Relaxed surfaces of Sr2CoSi2O7 (P-421m)

Miller indices refer to the conventional cell with roughly a = 8.1 Å, c = 5.2 Å. A slab's termination, or an adsorbate's site, needn't be the most stable one. Unless it was free, the lattice is the bulk crystal's, which may come from another functional.

A (101) slab (4 Co, 28 O, 8 Si and 8 Sr atoms), relaxed in r2SCAN+U:
48
Lattice="8.0359 0 0 0 9.5529 0 0 0 25.349" pbc="T T F"
O 6.671 9.226 7.801
Sr 6.971 6.952 8.081
O 1.023 7.269 8.991
Si 6.82 0.579 9.085
O 7.367 2.087 9.122
O 4.9 7.249 9.38
Co 4.066 8.903 9.639
O 5.396 0.619 9.988
O 7.858 9.355 10.195
Si 1.032 8.202 10.253
Sr 5.566 3.089 10.411
O 6.53 5.509 10.357
O 2.387 9.113 10.527
O 4.004 5.14 10.717
Si 5.155 6.332 10.702
Sr 1.139 1.945 10.993
O 1.45 4.374 11.179
Co 0.022 5.609 11.638
O 0.683 7.481 11.691
Si 2.932 4.489 11.802
O 3.443 2.929 11.946
O 5.163 7.167 12.08
O 6.994 2.412 12.225
Sr 6.74 9.184 12.432
Sr 2.724 8.165 12.934
O 2.989 5.38 13.148
O 1.144 0.629 13.287
O 7.456 4.865 13.42
Si 6.945 3.306 13.569
O 4.702 0.317 13.678
Co 4.042 2.189 13.727
O 5.468 3.424 14.204
Sr 5.159 5.852 14.377
Si 1.138 1.466 14.665
O 8.022 2.657 14.651
O 6.406 8.236 14.841
O 2.513 2.289 15.007
Sr 1.547 4.708 14.951
Si 5.051 9.148 15.114
O 3.84 7.994 15.172
O 1.377 7.179 15.376
Co 0.048 8.45 15.73
O 0.883 0.551 15.987
O 3.345 5.712 16.248
Si 2.799 7.219 16.281
O 5.042 0.526 16.378
Sr 2.953 0.848 17.283
O 2.648 8.126 17.564

A (101) slab with H2O added as an adsorbate (4 Co, 2 H, 29 O, 8 Si and 8 Sr atoms), relaxed in r2SCAN+U with the first 13 atoms held:
51
Lattice="8.0359 0 0 0 9.5529 0 0 0 25.349" pbc="T T F"
O 6.64 9.241 6.573
Sr 6.967 6.959 6.816
O 1.014 7.255 7.742
Si 6.838 0.599 7.849
O 7.398 2.102 7.86
O 4.845 7.171 8.033
Co 4.124 8.868 8.45
O 5.451 0.64 8.796
O 7.898 9.373 8.932
Si 1.042 8.19 9.004
O 6.52 5.526 9.097
Sr 5.589 3.095 9.159
O 2.406 9.075 9.296
Si 5.123 6.324 9.395
O 3.999 5.112 9.462
Sr 1.158 1.922 9.737
O 1.469 4.341 10.005
Co 0.037 5.608 10.339
O 0.671 7.472 10.437
Si 2.973 4.446 10.577
O 3.483 2.884 10.684
O 5.102 7.236 10.734
O 6.986 2.422 10.95
Sr 6.743 9.204 11.206
Sr 2.696 8.141 11.726
O 3.084 5.328 11.926
O 1.062 0.599 12.029
O 7.405 4.907 12.111
Si 6.92 3.341 12.272
O 4.736 0.273 12.543
Co 4.08 2.146 12.472
O 5.458 3.443 12.94
Sr 5.236 5.891 13.07
O 8.023 2.732 13.327
Si 1.076 1.49 13.37
Sr 1.533 4.669 13.636
O 2.493 2.266 13.655
O 1.452 7.124 13.8
O 6.498 8.272 13.761
O 3.929 7.887 14.009
Si 5.097 9.116 13.993
O 0.744 0.705 14.735
Co 0.248 8.429 14.651
Si 2.683 7.22 14.924
O 3.204 5.715 15.182
O 4.927 0.477 15.26
Sr 2.816 1.09 15.973
O 2.101 8.211 16.034
H 2.917 4.513 16.079
O 2.575 3.666 16.557
H 2.226 4.007 17.385

A (101) slab with H2O added as an adsorbate (4 Co, 2 H, 29 O, 8 Si and 8 Sr atoms), relaxed in r2SCAN+U with the first 13 atoms held:
51
Lattice="8.0359 0 0 0 9.5529 0 0 0 25.349" pbc="T T F"
O 6.64 9.241 6.573
Sr 6.967 6.959 6.816
O 1.014 7.255 7.742
Si 6.838 0.599 7.849
O 7.398 2.102 7.86
O 4.845 7.171 8.033
Co 4.124 8.868 8.45
O 5.451 0.64 8.796
O 7.898 9.373 8.932
Si 1.042 8.19 9.004
O 6.52 5.526 9.097
Sr 5.589 3.095 9.159
O 2.406 9.075 9.296
Si 5.119 6.32 9.394
O 3.996 5.112 9.469
Sr 1.16 1.928 9.743
O 1.455 4.353 9.95
Co 0.027 5.602 10.362
O 0.66 7.473 10.436
Si 2.94 4.46 10.567
O 3.454 2.9 10.677
O 5.087 7.231 10.728
O 7.025 2.449 10.957
Sr 6.703 9.222 11.134
Sr 2.676 8.13 11.725
O 3.015 5.341 11.921
O 1.038 0.556 12.088
O 7.466 4.904 12.166
Si 6.954 3.343 12.299
O 4.664 0.293 12.399
Co 4.069 2.181 12.46
O 5.468 3.458 12.913
Sr 5.204 5.889 13.069
Si 1.1 1.478 13.413
O 8.013 2.693 13.387
O 6.438 8.288 13.566
O 2.5 2.282 13.659
Sr 1.558 4.683 13.743
Si 5.059 9.16 13.846
O 3.906 7.942 13.925
O 1.451 7.147 14.1
Co 0.121 8.489 14.42
O 0.848 0.636 14.777
Si 2.832 7.257 15.047
O 5.014 0.576 15.076
O 3.395 5.732 15.114
Sr 2.948 1.05 16.013
H 3.051 4.532 16.025
O 2.639 8.215 16.281
O 2.613 3.719 16.481
H 2.247 4.094 17.287

A (101) slab with H2O added as an adsorbate (4 Co, 2 H, 29 O, 8 Si and 8 Sr atoms), relaxed in r2SCAN+U with the first 13 atoms held:
51
Lattice="8.0359 0 0 0 9.5529 0 0 0 25.349" pbc="T T F"
O 6.64 9.241 6.573
Sr 6.967 6.959 6.816
O 1.014 7.255 7.742
Si 6.838 0.599 7.849
O 7.398 2.102 7.86
O 4.845 7.171 8.033
Co 4.124 8.868 8.45
O 5.451 0.64 8.796
O 7.898 9.373 8.932
Si 1.042 8.19 9.004
O 6.52 5.526 9.097
Sr 5.589 3.095 9.159
O 2.406 9.075 9.296
Si 5.122 6.323 9.396
O 3.993 5.126 9.501
Sr 1.165 1.936 9.738
O 1.463 4.358 9.98
Co 0.029 5.597 10.372
O 0.663 7.468 10.435
Si 2.945 4.461 10.604
O 3.466 2.901 10.674
O 5.099 7.236 10.732
O 7.026 2.465 10.948
Sr 6.707 9.232 11.131
Sr 2.681 8.124 11.71
O 1.013 0.529 12.04
O 3.023 5.326 11.973
O 7.482 4.908 12.185
Si 6.96 3.348 12.299
O 4.654 0.272 12.372
Co 4.094 2.174 12.443
O 5.471 3.475 12.905
Sr 5.246 5.915 13.027
Si 1.093 1.447 13.367
O 8.006 2.664 13.373
O 2.494 2.251 13.578
O 6.419 8.298 13.588
Si 5.039 9.185 13.842
Sr 1.561 4.612 13.859
O 3.885 7.955 13.935
O 1.448 7.101 14.253
Co 0.096 8.466 14.459
O 0.864 0.603 14.73
O 4.977 0.641 15.033
Si 2.836 7.377 15.118
O 3.547 5.865 15.238
H 3.176 5.106 15.805
Sr 2.918 1.25 15.989
O 2.317 3.78 16.168
O 2.684 8.347 16.331
H 1.892 4.062 16.983

A (101) slab (4 Co, 28 O, 8 Si and 8 Sr atoms), relaxed in r2SCAN+U with the first 13 atoms held:
48
Lattice="8.0359 0 0 0 9.5529 0 0 0 25.349" pbc="T T F"
O 6.64 9.241 6.573
Sr 6.967 6.959 6.816
O 1.014 7.255 7.742
Si 6.838 0.599 7.849
O 7.398 2.102 7.86
O 4.845 7.171 8.033
Co 4.124 8.868 8.45
O 5.451 0.64 8.796
O 7.898 9.373 8.932
Si 1.042 8.19 9.004
O 6.52 5.526 9.097
Sr 5.589 3.095 9.159
O 2.406 9.075 9.296
O 4 5.1 9.449
Si 5.117 6.318 9.391
Sr 1.157 1.926 9.749
O 1.451 4.353 9.927
Co 0.026 5.601 10.36
O 0.657 7.475 10.436
Si 2.934 4.464 10.546
O 3.44 2.904 10.695
O 5.076 7.234 10.721
O 7.029 2.433 10.966
Sr 6.696 9.219 11.132
Sr 2.678 8.132 11.716
O 3.009 5.363 11.885
O 1.056 0.558 12.133
O 7.46 4.892 12.156
Si 6.953 3.332 12.305
O 4.674 0.322 12.411
Co 4.043 2.196 12.49
O 5.468 3.445 12.921
Sr 5.175 5.872 13.096
O 8.015 2.694 13.403
Si 1.098 1.477 13.461
O 6.424 8.276 13.551
Sr 1.571 4.702 13.692
O 2.5 2.273 13.751
Si 5.06 9.161 13.843
O 3.88 7.978 13.916
O 1.433 7.157 14.059
Co 0.105 8.483 14.399
O 0.828 0.626 14.821
O 3.382 5.695 14.988
Si 2.823 7.198 15.002
O 5.033 0.544 15.103
Sr 2.952 0.836 16.036
O 2.63 8.108 16.279
